Relaxed point defects in Ga2Ti5N3 (R-3m)

Each is one defect in a periodic cell, named by the atoms that it adds and removes. Nearby atoms may have rearranged, and its site needn't be the most stable one. Unless it was free, the lattice is the bulk crystal's, which may come from another functional.

One interstitial Ga atom (Ga19N27Ti45), relaxed in r2SCAN with the lattice free:
91
Lattice="9.0143 0.0003 0.0007 22.5356 -7.8113 0.0041 -22.5371 -0.864 -15.7621" pbc="T T T"
Ti -4.501 -6.069 -15.742
Ti 1.496 -6.067 -15.74
Ti -15.021 -3.453 -15.738
N -3.003 -6.938 -14.523
N -0.005 -6.932 -14.523
N 3.003 -6.939 -14.515
N -10.516 -4.328 -14.527
N -7.515 -4.326 -14.516
N -4.5 -4.328 -14.515
N -18.03 -1.726 -14.53
N -15.02 -1.721 -14.529
N -12.017 -1.726 -14.529
Ti 1.502 -7.8 -13.394
Ti 4.509 -7.802 -13.396
Ti 7.513 -7.803 -13.398
Ti -6.01 -5.196 -13.39
Ti -3.003 -5.197 -13.394
Ti 0 -5.197 -13.393
Ti -13.522 -2.591 -13.398
Ti -10.514 -2.592 -13.397
Ti -7.509 -2.59 -13.394
Ga 1.508 -6.079 -11.237
Ga 4.498 -6.074 -11.237
Ga 7.513 -6.079 -11.241
Ga -6.005 -3.458 -11.236
Ga -3.006 -3.462 -11.244
Ga 0.013 -3.457 -11.244
Ga -13.524 -0.857 -11.237
Ga -7.512 -0.863 -11.236
Ga -10.517 -0.847 -11.241
Ti 10.524 -7.802 -9.064
Ti 13.522 -7.796 -9.064
Ti 16.526 -7.807 -9.068
Ti 3.003 -5.2 -9.068
Ti 5.999 -5.2 -9.096
Ti 9.024 -5.205 -9.095
Ti -4.509 -2.586 -9.072
Ti -1.497 -2.58 -9.098
Ti 1.51 -2.59 -9.072
N 7.514 -4.33 -7.979
N 9.021 -6.949 -7.935
N 12.02 -6.934 -7.899
N 15.025 -6.931 -7.918
N 1.501 -4.331 -7.92
N 4.494 -4.326 -7.937
N -6.008 -1.727 -7.933
N -3.001 -1.728 -7.919
N 0.012 -1.715 -7.936
Ti 7.531 -6.038 -6.818
Ti -0.033 -3.462 -6.82
Ti 6.027 -3.494 -6.82
Ti 10.498 -6.072 -6.747
Ti 13.528 -6.046 -6.747
Ti 3.001 -3.457 -6.726
Ti -7.502 -0.859 -6.727
Ti -4.509 -0.865 -6.726
Ti -1.486 -0.874 -6.75
Ga 19.687 -7.844 -4.565
Ga 22.503 -7.643 -4.565
Ga 17.091 -7.257 -4.568
Ga 15.168 -5.448 -4.562
Ga 11.904 -5.306 -4.566
Ga 9.163 -4.95 -4.563
Ga 4.7 -3.354 -4.569
Ga 7.22 -2.586 -4.563
Ga 0.744 -2.378 -4.57
Ga 3.004 -1.728 -4.574
Ti 19.515 -6.077 -2.397
Ti 22.538 -6.05 -2.395
Ti 12.014 -3.455 -2.427
Ti 1.518 -0.864 -2.428
Ti 4.501 -0.873 -2.431
Ti 7.53 -0.872 -2.399
Ti 16.541 -6.053 -2.318
Ti 8.993 -3.463 -2.32
Ti 15.035 -3.485 -2.316
N 21.035 -6.937 -1.257
N 27.048 -6.955 -1.23
N 24.042 -6.935 -1.246
N 10.517 -4.331 -1.248
N 13.506 -4.326 -1.231
N 16.528 -4.332 -1.205
N 6.011 -1.732 -1.25
N 9.031 -1.716 -1.233
N 12.021 -1.729 -1.231
Ti 22.544 -7.799 -0.014
Ti 21.029 -5.197 -0.011
Ti 10.526 -2.594 -0.005
Ti 13.517 -2.592 -0.002
Ti 3.006 -0.001 -0.009
Ti 6.011 -0.001 -0.017
